Relaxed structures from a DFT study of interstitial H near the interface of SiO2 on Si(001) (model 2)

They can include metastable forms and reference structures, such as a clean host or a free molecule. Learned potentials proposed many of the starting structures, and made any amorphous part.

A periodic cell (H7O84Si167, charge +1), relaxed in HSE06:
258
Lattice="12.1738 0 0 0 12.1738 0 0.0833 -0.0539 29.9199" pbc="T T T"
H 0.064 8.167 0.107
Si 9.16 6.947 0.166
O 8.024 8.08 0.497
Si 7.051 10.88 0.457
Si 4.136 5.275 0.71
Si 0.955 0.404 0.823
O 8.556 5.731 1.045
Si 10.023 3.049 1.076
Si 11.228 7.745 1.091
H 3.531 1.223 1.15
Si 4.917 1.756 1.226
Si 0.008 4.09 1.2
O 4.002 6.822 1.171
O 2.05 11.415 1.174
Si 10.924 11.664 1.271
Si 7.598 9.02 1.743
O 2.978 9.083 1.933
Si 6.152 0.059 2.226
Si 8.715 4.628 2.245
Si 1.124 2.335 2.291
Si 4.736 3.747 2.381
Si 9.912 1.179 2.473
Si 12.023 6.034 2.477
Si 3.449 7.619 2.473
H 6.267 8.311 2.535
Si 11.01 9.654 2.453
Si 2.505 10.555 2.481
Si 6.732 4.245 3.543
Si 7.936 0.663 3.64
Si 9.073 9.179 3.647
Si 4.351 11.493 3.619
Si 2.948 2.994 3.679
Si 1.73 6.635 3.737
Si 10.26 5.425 3.843
Si 5.32 7.894 3.842
Si 0.628 10.222 3.847
Si 11.643 1.811 3.87
Si 3.672 1.158 4.981
Si 7.307 2.465 5.008
Si 6.135 6.023 5.001
Si 8.485 10.994 5.019
Si 2.381 4.809 5.069
Si 9.63 7.315 5.058
Si 4.9 9.785 5.125
Si 0.035 12.107 5.133
Si 10.972 3.634 5.176
Si 1.198 8.42 5.18
Si 1.884 0.555 6.42
Si 5.48 1.819 6.359
Si 9.11 3.02 6.44
Si 4.254 5.441 6.365
Si 7.865 6.692 6.449
Si 11.485 7.877 6.449
Si 6.723 10.364 6.446
Si 10.329 11.53 6.41
Si 0.609 4.254 6.505
Si 3.055 9.085 6.453
Si 6.094 0.015 7.761
Si 9.73 1.179 7.772
Si 1.245 2.382 7.783
Si 4.871 3.627 7.751
Si 8.505 4.852 7.789
Si 12.133 6.076 7.828
Si 3.666 7.259 7.772
Si 7.273 8.521 7.794
Si 10.924 9.72 7.79
Si 2.456 10.925 7.801
Si 7.918 0.579 9.128
Si 11.578 1.761 9.124
Si 3.054 3.015 9.136
Si 6.684 4.237 9.139
Si 1.818 6.703 9.136
Si 5.455 7.907 9.148
Si 9.104 9.111 9.14
Si 0.601 10.323 9.131
Si 4.284 11.562 9.128
Si 10.319 5.447 9.172
Si 3.66 1.186 10.506
Si 7.285 2.38 10.478
Si 10.942 3.581 10.469
Si 2.433 4.861 10.463
Si 6.093 6.087 10.483
Si 9.722 7.306 10.498
Si 1.215 8.526 10.515
Si 4.86 9.749 10.497
Si 8.519 10.937 10.499
Si 12.182 12.124 10.522
Si 9.115 2.947 11.816
Si 0.596 4.236 11.79
Si 4.266 5.471 11.816
Si 6.687 10.359 11.842
Si 1.851 0.548 11.88
Si 5.48 1.779 11.871
Si 7.905 6.721 11.852
Si 11.537 7.928 11.859
Si 3.035 9.177 11.867
Si 10.354 11.491 11.877
Si 1.244 2.428 13.134
Si 8.498 4.813 13.083
Si 12.116 6.056 13.125
Si 3.682 7.326 13.134
Si 9.703 1.123 13.21
Si 4.899 3.647 13.169
Si 7.346 8.592 13.212
Si 10.975 9.711 13.323
Si 6.026 12.114 13.263
Si 2.423 10.931 13.35
Si 11.593 1.78 14.438
Si 1.795 6.729 14.365
Si 3.077 3.026 14.486
Si 6.739 4.255 14.513
Si 10.266 5.409 14.454
Si 5.512 7.951 14.498
Si 7.864 0.502 14.591
Si 9.127 9.156 14.693
Si 4.261 11.488 14.745
Si 0.594 10.334 14.763
Si 2.54 4.973 15.667
Si 7.394 2.431 15.834
Si 10.966 3.582 15.762
Si 6.352 6.192 15.793
Si 9.396 7.1 15.849
Si 3.66 1.274 15.947
Si 12.148 0.135 16.002
Si 1.152 8.333 15.96
Si 4.857 9.556 16.102
Si 8.482 10.971 16.145
O 7.864 6.642 16.407
Si 0.608 4.472 16.922
Si 4.223 6.023 16.997
Si 11.476 7.271 17.108
Si 10.099 0.26 17.224
Si 5.559 1.983 17.177
Si 9.345 2.582 17.163
Si 1.787 0.911 17.327
Si 3.208 8.207 17.265
Si 6.743 9.952 17.528
O 12.11 5.836 17.56
O 5.309 3.331 18.049
O 6.025 0.843 18.224
H 2.154 11.955 18.214
Si 1.458 3.001 18.489
O 11.32 8.052 18.512
O 9.122 3.339 18.622
Si 4.266 4.399 18.671
O 2.997 8.498 18.869
O 2.889 3.606 18.999
Si 6.017 11.608 18.996
O 9.925 10.15 19.143
Si 7.275 8.395 19.34
O 8.825 7.851 19.416
Si 10.49 11.644 19.382
O 6.246 7.13 19.477
Si 10.241 8.631 19.537
O 4.525 11.379 19.59
O 0.48 2.937 19.776
O 12.056 11.685 19.842
O 4.867 4.942 20.066
Si 8.902 3.196 20.223
O 7.057 11.694 20.238
O 7.895 1.971 20.508
Si 2.94 8.322 20.479
O 9.639 0.055 20.628
Si 5.376 6.365 20.629
H 7.051 9.215 20.551
O 2.323 0.028 20.766
O 10.317 2.886 20.929
O 8.241 4.49 20.942
O 1.445 7.909 20.927
Si 3.648 11.274 20.936
Si 8.116 0.454 21.01
O 4.072 7.266 20.981
O 10.974 8.648 20.965
Si 11.898 2.755 21.18
O 3.245 9.738 21.174
Si 0.752 12.107 21.153
O 0.172 1.313 21.749
Si 12.203 7.906 21.709
O 11.728 6.37 21.803
O 6.315 5.995 21.905
O 4.54 11.729 22.193
O 0.122 3.846 22.282
Si 7.345 4.79 22.27
O 0.663 10.985 22.284
H 7.935 0.315 22.456
O 6.584 3.43 22.735
Si 12.021 5.28 22.941
O 0.127 8.634 23.162
O 8.269 5.224 23.535
Si 0.068 10.207 23.545
Si 4.611 0.004 23.732
O 4.982 1.566 23.731
O 1.166 5.768 23.711
O 10.735 10.753 23.784
O 10.831 5.301 24.017
Si 6.114 2.647 24.07
O 3.173 11.906 24.417
Si 9.43 4.786 24.576
O 5.733 11.37 24.553
O 9.556 3.174 24.693
O 7.334 1.864 24.808
O 8.23 10.637 24.758
O 0.989 10.488 24.854
O 3.257 5.258 25.015
O 5.658 6.343 24.976
O 6.369 8.864 24.972
Si 9.745 11.105 25.006
O 5.478 3.737 25.07
O 9.666 0.544 25.213
Si 1.671 5.421 25.185
Si 6.745 10.394 25.312
Si 8.839 1.923 25.408
Si 4.761 5.101 25.492
Si 2.403 10.977 25.477
O 1.004 4.007 25.649
Si 6.082 7.593 25.902
O 3.319 9.707 25.888
O 9.175 5.436 26.042
O 1.287 6.649 26.174
O 10.326 10.201 26.215
O 2.95 2.44 26.499
Si 1.437 2.921 26.772
O 7.397 7.238 26.777
O 0.486 1.588 26.856
O 4.874 7.906 26.928
O 6.662 10.594 26.941
O 2.162 11.764 26.866
O 8.77 2.249 26.991
H 3.677 2.612 27.102
O 4.741 5.158 27.111
Si 8.292 5.99 27.269
Si 3.742 8.986 27.278
O 12.036 8.523 27.499
Si 1.099 7.441 27.568
Si 11.154 9.898 27.551
Si 0.932 0.242 27.67
O 7.307 4.801 27.784
O 12.029 11.227 27.844
O 2.443 8.283 27.93
O 5.417 2.929 28.103
O 1.296 3.687 28.175
Si 5.767 4.517 28.157
O 5.431 0.309 28.254
O 4.437 10.037 28.315
Si 5.814 10.899 28.302
O 9.371 0.208 28.477
Si 8.875 1.748 28.5
O 9.22 6.489 28.512
O 0.897 6.279 28.701
O 10.035 9.825 28.75
Si 5.845 1.67 29.031
O 1.305 0.719 29.178
O 7.445 1.75 29.25
Si 1.322 4.816 29.301
O 9.815 2.712 29.392
Si 9.455 11.15 29.549
O 5.481 5.135 29.614
O 2.852 4.844 29.864

A periodic cell (H7O84Si167, net moment 1 μB), relaxed in HSE06:
258
Lattice="12.1738 0 0 0 12.1738 0 0.0833 -0.0539 29.9199" pbc="T T T"
Si 9.287 6.968 0.104
H 0.215 8.19 0.185
O 8.273 8.221 0.212
Si 7.082 10.872 0.434
Si 4.14 5.28 0.737
Si 0.956 0.399 0.831
H 3.539 1.228 1.119
Si 10.004 3.107 1.075
O 8.567 5.899 1.105
Si 11.317 7.755 1.1
Si 4.931 1.739 1.235
Si 0.012 4.111 1.221
O 4 6.813 1.22
O 2.045 11.406 1.189
Si 10.915 11.677 1.273
Si 7.526 8.872 1.524
H 6.352 8.021 1.881
O 2.986 9.077 1.968
Si 6.148 0.02 2.219
Si 8.701 4.711 2.232
Si 1.119 2.335 2.297
Si 4.736 3.733 2.391
Si 9.891 1.21 2.46
Si 12.049 6.045 2.519
Si 3.507 7.634 2.537
Si 10.966 9.655 2.459
Si 2.495 10.545 2.502
Si 8.947 9.136 3.528
Si 7.919 0.656 3.634
Si 6.722 4.28 3.552
Si 4.343 11.475 3.642
Si 2.94 2.992 3.691
Si 1.76 6.645 3.766
Si 0.594 10.211 3.846
Si 11.624 1.812 3.868
Si 10.255 5.439 3.852
Si 5.317 7.905 3.952
Si 3.655 1.149 4.988
Si 7.288 2.469 4.994
Si 9.58 7.342 5.024
Si 8.453 10.947 4.97
Si 2.374 4.805 5.09
Si 6.078 6.017 5.051
Si 12.183 12.1 5.13
Si 10.952 3.635 5.177
Si 1.175 8.424 5.198
Si 4.838 9.776 5.184
Si 1.857 0.551 6.425
Si 5.463 1.82 6.362
Si 9.087 3.015 6.436
Si 4.234 5.41 6.408
Si 7.843 6.682 6.446
Si 11.441 7.876 6.433
Si 6.698 10.364 6.441
Si 10.287 11.507 6.383
Si 0.589 4.25 6.51
Si 3.005 9.108 6.497
Si 6.079 0.012 7.761
Si 9.701 1.162 7.756
Si 1.219 2.376 7.788
Si 4.841 3.602 7.782
Si 8.486 4.848 7.789
Si 12.103 6.079 7.82
Si 3.638 7.257 7.777
Si 7.25 8.517 7.789
Si 10.895 9.717 7.786
Si 2.407 10.935 7.835
Si 7.897 0.577 9.13
Si 11.547 1.749 9.118
Si 6.664 4.229 9.145
Si 1.789 6.699 9.136
Si 5.432 7.904 9.146
Si 9.078 9.106 9.138
Si 0.556 10.326 9.149
Si 4.262 11.562 9.13
Si 3.024 2.995 9.157
Si 10.298 5.439 9.173
Si 3.637 1.172 10.522
Si 7.269 2.377 10.484
Si 10.92 3.572 10.468
Si 2.407 4.856 10.465
Si 6.072 6.084 10.482
Si 9.701 7.301 10.495
Si 1.188 8.522 10.517
Si 4.839 9.745 10.496
Si 8.497 10.932 10.5
Si 12.146 12.123 10.536
Si 9.098 2.943 11.823
Si 0.574 4.226 11.793
Si 4.244 5.467 11.815
Si 6.665 10.355 11.844
Si 1.825 0.536 11.888
Si 5.461 1.775 11.876
Si 7.885 6.717 11.852
Si 11.515 7.921 11.862
Si 3.014 9.172 11.867
Si 10.324 11.488 11.888
Si 1.227 2.42 13.138
Si 8.48 4.811 13.085
Si 12.095 6.049 13.128
Si 3.662 7.321 13.134
Si 9.68 1.119 13.22
Si 4.88 3.645 13.172
Si 7.327 8.588 13.212
Si 10.955 9.704 13.327
Si 6.009 12.11 13.267
Si 2.402 10.921 13.356
Si 11.576 1.772 14.441
Si 1.776 6.723 14.367
Si 3.061 3.02 14.49
Si 6.723 4.253 14.514
Si 10.247 5.405 14.46
Si 5.495 7.944 14.498
Si 7.843 0.5 14.6
Si 9.109 9.148 14.696
Si 4.243 11.483 14.747
Si 0.576 10.323 14.768
Si 2.523 4.967 15.67
Si 7.379 2.433 15.839
Si 10.951 3.575 15.762
Si 6.335 6.188 15.796
Si 9.378 7.095 15.855
Si 12.134 0.128 16.003
Si 3.648 1.27 15.952
Si 1.135 8.325 15.967
Si 4.843 9.551 16.102
Si 8.47 10.964 16.146
O 7.846 6.638 16.417
Si 0.591 4.465 16.923
Si 4.206 6.017 16.999
Si 11.46 7.262 17.116
Si 10.088 0.251 17.226
Si 5.547 1.982 17.182
Si 9.335 2.572 17.164
Si 1.774 0.905 17.328
Si 3.196 8.202 17.267
Si 6.732 9.944 17.526
O 12.091 5.825 17.567
O 5.289 3.321 18.067
O 6.032 0.842 18.222
H 2.139 11.95 18.217
Si 1.442 2.994 18.488
O 11.308 8.034 18.527
O 9.126 3.325 18.628
Si 4.246 4.396 18.677
O 2.997 8.502 18.873
O 2.868 3.605 19.008
Si 6.018 11.605 18.99
O 9.929 10.145 19.151
Si 7.262 8.392 19.343
O 8.814 7.855 19.437
Si 10.489 11.642 19.386
O 6.241 7.12 19.478
Si 10.236 8.625 19.551
O 4.522 11.384 19.579
O 0.46 2.927 19.773
O 12.055 11.686 19.848
O 4.845 4.943 20.074
Si 8.899 3.188 20.227
O 7.058 11.686 20.232
O 7.894 1.964 20.516
Si 2.942 8.332 20.482
O 9.638 0.05 20.634
Si 5.368 6.362 20.633
H 7.024 9.209 20.554
O 2.326 0.041 20.758
O 8.224 4.487 20.924
O 1.446 7.924 20.93
Si 3.651 11.287 20.93
Si 8.113 0.445 21.013
O 10.31 2.892 20.95
O 4.072 7.275 20.988
O 10.971 8.643 20.978
Si 11.894 2.754 21.187
O 3.251 9.75 21.173
Si 0.758 12.111 21.153
Si 12.209 7.912 21.719
O 0.17 1.312 21.755
O 11.748 6.372 21.813
O 6.308 5.988 21.906
O 4.551 11.75 22.176
O 0.138 3.849 22.279
Si 7.348 4.788 22.265
O 0.694 10.983 22.28
H 7.928 0.301 22.457
O 6.598 3.429 22.747
Si 12.046 5.28 22.949
O 0.139 8.642 23.169
O 8.299 5.231 23.502
Si 0.095 10.218 23.549
Si 4.638 -0.003 23.724
O 5.007 1.56 23.741
O 1.195 5.768 23.711
O 10.766 10.78 23.768
O 10.855 5.299 24.022
Si 6.131 2.647 24.086
O 3.202 11.897 24.409
O 5.762 11.337 24.513
O 9.57 3.161 24.642
Si 9.445 4.774 24.553
O 8.262 10.652 24.743
O 7.352 1.863 24.82
O 1.02 10.495 24.854
O 3.303 5.303 25.007
O 5.728 6.339 25.01
O 6.443 8.851 24.995
Si 9.777 11.114 25
O 5.493 3.74 25.079
O 9.694 0.552 25.215
Si 1.714 5.441 25.189
Si 6.783 10.395 25.309
Si 8.865 1.929 25.404
Si 4.797 5.114 25.51
Si 2.438 10.976 25.481
O 1.062 4.021 25.652
Si 6.15 7.591 25.94
O 3.348 9.701 25.883
O 9.164 5.395 26.018
O 1.319 6.668 26.172
O 10.37 10.197 26.187
O 3.003 2.487 26.542
O 0.544 1.603 26.849
Si 1.48 2.946 26.793
O 7.458 7.228 26.825
O 4.926 7.919 26.939
O 6.686 10.626 26.925
O 2.215 11.78 26.862
O 8.816 2.287 26.977
O 4.759 5.171 27.125
H 3.72 2.64 27.164
Si 8.336 5.949 27.284
Si 3.785 8.996 27.281
O 12.077 8.544 27.497
Si 11.194 9.921 27.537
Si 1.133 7.456 27.573
Si 0.982 0.257 27.668
O 7.317 4.793 27.805
O 12.074 11.249 27.797
O 2.486 8.286 27.929
O 5.406 2.947 28.129
O 5.447 0.336 28.229
O 1.286 3.705 28.19
Si 5.774 4.53 28.186
O 4.469 10.063 28.3
Si 5.851 10.929 28.305
O 9.413 0.251 28.464
Si 8.902 1.782 28.492
O 9.347 6.359 28.487
O 0.919 6.293 28.698
O 10.08 9.876 28.722
Si 5.86 1.678 29.038
O 1.332 0.716 29.184
O 7.463 1.784 29.22
Si 1.331 4.833 29.321
O 9.826 2.758 29.385
Si 9.46 11.178 29.533
O 5.487 5.158 29.635
O 2.867 4.854 29.862

A periodic cell (H7O84Si167, charge -1), relaxed in HSE06:
258
Lattice="12.1738 0 0 0 12.1738 0 0.0833 -0.0539 29.9199" pbc="T T T"
Si 9.169 6.985 0.09
H 0.083 8.242 0.144
O 8.008 8.069 0.414
Si 7.026 10.545 0.593
Si 4.125 5.264 0.709
Si 0.911 0.402 0.846
O 8.708 5.603 0.81
H 3.539 1.217 1.149
Si 10.034 3.041 1.104
Si 11.219 7.781 1.088
Si 0.007 4.113 1.248
O 3.947 6.803 1.159
O 2.026 11.428 1.182
Si 4.938 1.712 1.258
Si 10.881 11.644 1.284
O 2.97 9.101 1.917
Si 7.407 8.47 1.98
Si 8.724 4.694 2.176
Si 6.157 12.134 2.208
Si 1.119 2.343 2.308
Si 4.75 3.736 2.376
Si 9.901 1.171 2.492
Si 12.058 6.092 2.486
H 7.645 7.017 2.46
Si 3.567 7.681 2.486
Si 10.962 9.654 2.498
Si 2.501 10.564 2.485
Si 6.739 4.338 3.516
Si 7.906 0.663 3.633
Si 5.574 8.097 3.599
Si 8.988 9.184 3.642
Si 4.344 11.502 3.637
Si 2.95 3.017 3.683
Si 1.796 6.694 3.728
Si 10.251 5.501 3.811
Si 0.613 10.228 3.843
Si 11.629 1.827 3.881
Si 6.091 6.168 4.905
Si 3.666 1.177 4.976
Si 7.296 2.511 4.957
Si 8.482 11.006 5.018
Si 10.951 3.684 5.141
Si 2.385 4.849 5.059
Si 9.631 7.376 5.062
Si 4.878 9.753 5.088
Si 0.032 12.119 5.135
Si 1.204 8.443 5.191
Si 5.483 1.855 6.336
Si 4.282 5.49 6.319
Si 1.881 0.577 6.417
Si 9.095 3.048 6.409
Si 7.839 6.713 6.402
Si 11.486 7.893 6.449
Si 3.061 9.121 6.45
Si 6.69 10.386 6.414
Si 10.316 11.552 6.406
Si 0.599 4.284 6.477
Si 6.09 0.04 7.735
Si 4.869 3.67 7.717
Si 9.727 1.212 7.753
Si 1.234 2.412 7.763
Si 8.486 4.884 7.756
Si 12.135 6.096 7.822
Si 3.662 7.281 7.753
Si 7.266 8.544 7.761
Si 10.924 9.742 7.783
Si 2.451 10.947 7.798
Si 7.913 0.603 9.106
Si 11.571 1.791 9.11
Si 3.054 3.046 9.109
Si 6.678 4.258 9.119
Si 10.305 5.467 9.147
Si 1.822 6.721 9.125
Si 5.454 7.929 9.125
Si 9.093 9.13 9.119
Si 0.595 10.351 9.125
Si 4.284 11.592 9.113
Si 3.656 1.216 10.486
Si 7.28 2.402 10.46
Si 10.933 3.609 10.456
Si 2.433 4.881 10.452
Si 6.09 6.11 10.465
Si 9.715 7.326 10.479
Si 1.212 8.546 10.5
Si 4.86 9.772 10.476
Si 8.515 10.959 10.478
Si 12.174 12.151 10.51
Si 9.109 2.967 11.803
Si 0.591 4.257 11.776
Si 4.267 5.491 11.804
Si 7.901 6.738 11.839
Si 11.532 7.946 11.841
Si 3.035 9.198 11.849
Si 6.685 10.38 11.826
Si 1.848 0.573 11.863
Si 5.476 1.801 11.856
Si 10.347 11.513 11.862
Si 1.239 2.448 13.121
Si 8.491 4.831 13.074
Si 12.112 6.077 13.113
Si 3.68 7.346 13.12
Si 9.697 1.141 13.198
Si 4.898 3.667 13.159
Si 7.341 8.611 13.197
Si 6.024 12.134 13.249
Si 10.97 9.73 13.307
Si 2.421 10.951 13.332
Si 11.589 1.796 14.426
Si 10.261 5.428 14.443
Si 1.792 6.749 14.353
Si 3.074 3.044 14.473
Si 6.737 4.268 14.51
Si 5.51 7.967 14.487
Si 7.86 0.52 14.584
Si 9.124 9.172 14.681
Si 0.593 10.35 14.746
Si 4.258 11.504 14.73
Si 10.961 3.598 15.75
Si 2.535 4.99 15.655
Si 7.391 2.443 15.835
Si 6.35 6.21 15.782
Si 9.392 7.117 15.837
Si 3.657 1.29 15.932
Si 12.146 0.149 15.989
Si 1.149 8.351 15.952
Si 4.851 9.572 16.093
Si 8.479 10.985 16.137
O 7.861 6.662 16.406
Si 0.602 4.489 16.907
Si 4.217 6.039 16.985
Si 11.473 7.287 17.096
Si 10.101 0.269 17.218
Si 5.551 1.991 17.171
Si 9.349 2.593 17.157
Si 1.786 0.927 17.313
Si 3.204 8.222 17.259
Si 6.735 9.966 17.524
O 12.105 5.851 17.553
O 5.296 3.341 18.04
O 5.998 0.856 18.235
H 2.154 11.984 18.218
Si 1.449 3.015 18.47
O 11.317 8.057 18.51
O 9.139 3.35 18.622
Si 4.255 4.413 18.656
O 2.999 8.507 18.87
O 2.877 3.624 18.993
Si 6.014 11.617 19.002
O 9.936 10.159 19.149
Si 7.27 8.406 19.337
O 8.822 7.866 19.419
Si 10.503 11.654 19.377
O 6.25 7.134 19.488
Si 10.243 8.636 19.538
O 4.535 11.38 19.624
O 0.469 2.94 19.757
O 12.069 11.692 19.839
O 4.862 4.945 20.055
Si 8.91 3.203 20.22
O 7.072 11.701 20.229
O 7.91 1.972 20.495
Si 2.939 8.322 20.477
H 7.044 9.225 20.549
O 9.655 0.063 20.628
Si 5.375 6.36 20.631
O 2.331 0.021 20.797
O 10.323 2.909 20.94
O 8.226 4.488 20.931
O 1.441 7.91 20.92
Si 8.13 0.458 21.007
O 4.068 7.262 20.979
O 10.973 8.639 20.967
Si 3.656 11.267 20.97
Si 11.907 2.766 21.173
O 3.243 9.73 21.185
Si 0.753 12.109 21.161
O 0.176 1.323 21.741
Si 12.205 7.905 21.715
O 11.74 6.368 21.813
O 6.303 5.973 21.907
O 4.546 11.699 22.234
O 0.16 3.856 22.265
Si 7.336 4.766 22.271
O 0.633 10.991 22.29
H 7.946 0.322 22.452
O 6.589 3.398 22.731
Si 12.032 5.274 22.95
O 0.133 8.637 23.162
O 8.268 5.194 23.523
Si 12.229 10.209 23.561
O 4.987 1.553 23.737
O 1.157 5.773 23.742
Si 4.613 -0.009 23.775
O 10.716 10.728 23.799
O 10.82 5.26 23.994
Si 6.116 2.636 24.085
O 3.165 11.911 24.441
Si 9.423 4.755 24.576
O 5.731 11.376 24.61
O 9.55 3.146 24.713
O 7.33 1.864 24.841
O 8.213 10.612 24.775
O 0.984 10.498 24.856
O 5.469 3.741 25.05
O 3.237 5.238 25.05
O 5.613 6.346 24.962
O 6.33 8.863 24.96
Si 9.727 11.078 25.034
O 9.654 0.52 25.215
Si 1.654 5.416 25.223
Si 6.735 10.373 25.363
Si 8.837 1.9 25.451
Si 4.75 5.093 25.509
Si 2.392 10.981 25.506
O 0.982 3.996 25.655
Si 6.051 7.59 25.895
O 3.302 9.71 25.904
O 9.162 5.427 26.015
O 1.274 6.643 26.208
O 10.315 10.176 26.232
O 2.929 2.476 26.565
O 7.381 7.226 26.731
Si 1.4 2.928 26.809
O 0.466 1.584 26.86
O 4.852 7.902 26.927
O 2.138 11.771 26.885
O 8.798 2.198 27.032
O 6.675 10.527 26.983
O 4.768 5.139 27.12
H 3.636 2.624 27.199
Si 8.299 6.005 27.254
Si 3.741 9 27.303
O 12.037 8.531 27.509
Si 1.093 7.447 27.607
Si 11.13 9.891 27.589
Si 0.903 0.244 27.695
O 7.326 4.814 27.79
O 11.998 11.234 27.844
O 2.439 8.291 27.945
O 5.438 2.908 28.119
O 1.202 3.707 28.19
Si 5.791 4.497 28.179
O 5.556 0.273 28.301
O 4.438 10.053 28.32
O 9.279 6.56 28.411
Si 5.876 10.84 28.399
O 9.249 0.13 28.538
Si 8.887 1.704 28.559
O 0.898 6.289 28.736
O 10.023 9.792 28.775
Si 5.884 1.659 29.077
O 1.271 0.727 29.195
O 7.472 1.858 29.312
Si 1.309 4.817 29.339
O 9.902 2.624 29.414
O 5.485 5.13 29.621
Si 9.347 11.058 29.622
O 2.868 4.807 29.813
